Relaxed structures from a DFT study of S at the Σ9 (221)[1-10] symmetric tilt grain boundary in bcc Mo

They can include metastable forms and reference structures, such as a clean host or a free molecule. Learned potentials proposed many of the starting structures, and made any amorphous part.

A bicrystal and its third vector (Mo143S), relaxed in r2SCAN:
144
Lattice="6.6838 6.6838 -0.0113 -6.6838 6.6838 0.0051 -0.0316 -0.0118 25.6478" pbc="T T T"
Mo -2.227 5.867 0.534
Mo 2.226 5.866 0.524
Mo -0.003 12.547 0.523
Mo -0.002 4.351 0.564
Mo -2.229 11.035 0.558
Mo 2.226 11.041 0.551
Mo -2.231 2.84 0.966
Mo 2.227 2.842 0.956
Mo 0 9.524 0.956
Mo -0.003 1.427 1.793
Mo -2.229 8.113 1.786
Mo 2.227 8.114 1.779
Mo -4.456 6.603 2.291
Mo -0.001 6.606 2.291
Mo 4.454 6.605 2.28
Mo -2.23 5.032 2.845
Mo 2.225 5.032 2.833
Mo 0.001 11.716 2.834
Mo -0.004 3.586 3.26
Mo -2.227 10.27 3.254
Mo 2.228 10.268 3.25
Mo -4.458 8.789 3.808
Mo -0.001 8.788 3.807
Mo 4.453 8.787 3.809
Mo 0 0.634 4.376
Mo -2.229 7.319 4.372
Mo 2.226 7.323 4.368
Mo -4.456 5.816 4.889
Mo -0.002 5.817 4.887
Mo 4.453 5.815 4.873
Mo -2.233 4.33 5.402
Mo 2.226 4.332 5.387
Mo 0.002 11.012 5.39
Mo -0.004 2.844 5.924
Mo -2.228 9.527 5.919
Mo 2.227 9.522 5.923
Mo -4.457 8.046 6.439
Mo 0.001 8.044 6.44
Mo 4.454 8.045 6.437
Mo -2.222 6.555 6.988
Mo 2.225 6.553 6.98
Mo -0.008 13.235 6.972
Mo -4.456 5.075 7.514
Mo 0 5.075 7.507
Mo 4.453 5.073 7.493
Mo -2.231 3.576 8.028
Mo 2.224 3.578 8.008
Mo 0.002 10.255 8.017
Mo -0.003 2.105 8.532
Mo -2.224 8.787 8.526
Mo 2.224 8.791 8.543
Mo -4.457 7.28 9.073
Mo 0.018 7.293 9.095
Mo 4.429 7.295 9.083
Mo -2.224 5.812 9.596
Mo 2.224 5.834 9.586
Mo -0.001 12.491 9.575
Mo -2.244 11.009 10.138
Mo 0.012 4.338 10.17
Mo 2.226 11.002 10.152
Mo -2.249 2.836 10.646
Mo 2.23 2.859 10.624
Mo 0.02 9.515 10.661
Mo 0.006 1.446 11.031
Mo -2.233 8.114 11.026
Mo 2.193 8.055 11.197
Mo 4.5 6.489 11.717
Mo -4.468 6.487 11.762
Mo -0.012 6.477 11.817
Mo -0.022 11.716 12.038
Mo -2.227 5.024 12.052
Mo 2.216 5.036 12.061
Mo -0.027 0.822 13.35
S 2.688 7.218 13.336
Mo -2.284 7.511 13.347
Mo 2.18 2.348 13.382
Mo -2.294 2.365 13.395
Mo -0.072 9.026 13.386
Mo -0.09 3.844 13.778
Mo -2.227 10.497 13.788
Mo 2.142 10.558 13.78
Mo -2.305 5.256 14.609
Mo 2.108 5.268 14.613
Mo -0.051 11.934 14.605
Mo -4.523 6.737 15.091
Mo 4.437 6.717 15.092
Mo -0.08 6.755 15.073
Mo 2.152 8.289 15.481
Mo -0.055 1.635 15.66
Mo -2.301 8.31 15.659
Mo -0.048 9.747 16.045
Mo -2.303 3.061 16.057
Mo 2.161 3.067 16.065
Mo -4.516 4.531 16.618
Mo -0.075 4.549 16.625
Mo 4.381 4.544 16.605
Mo -2.288 6.021 17.18
Mo 2.163 6.029 17.167
Mo -0.067 12.703 17.174
Mo -4.52 7.513 17.689
Mo -0.05 7.527 17.659
Mo 4.374 7.526 17.655
Mo -0.065 2.328 18.201
Mo -2.293 9.013 18.198
Mo 2.162 9.002 18.167
Mo -2.296 3.808 18.729
Mo 2.161 3.814 18.72
Mo -0.065 10.49 18.711
Mo -4.52 5.288 19.247
Mo -0.063 5.293 19.25
Mo 4.389 5.293 19.237
Mo -0.072 0.099 19.785
Mo -2.285 6.785 19.777
Mo 2.164 6.786 19.767
Mo -4.521 8.263 20.302
Mo -0.062 8.265 20.291
Mo 4.39 8.266 20.291
Mo -0.066 3.076 20.825
Mo -2.292 9.76 20.818
Mo 2.163 9.757 20.808
Mo -2.295 4.549 21.336
Mo 2.163 4.551 21.329
Mo -0.063 11.233 21.324
Mo -4.52 6.05 21.883
Mo -0.063 6.048 21.89
Mo 4.389 6.047 21.88
Mo -0.067 0.838 22.399
Mo -2.291 7.523 22.392
Mo 2.164 7.524 22.385
Mo -2.292 2.318 22.962
Mo 2.163 2.32 22.957
Mo -0.065 9.002 22.953
Mo -0.067 3.803 23.447
Mo -2.29 10.488 23.441
Mo 2.164 10.485 23.428
Mo 2.163 5.228 23.844
Mo -0.061 11.913 23.838
Mo -2.295 5.23 23.852
Mo -4.52 6.845 24.566
Mo -0.063 6.856 24.566
Mo 4.392 6.856 24.572
Mo -0.063 1.637 24.874
Mo -2.292 8.32 24.866
Mo 2.165 8.324 24.862
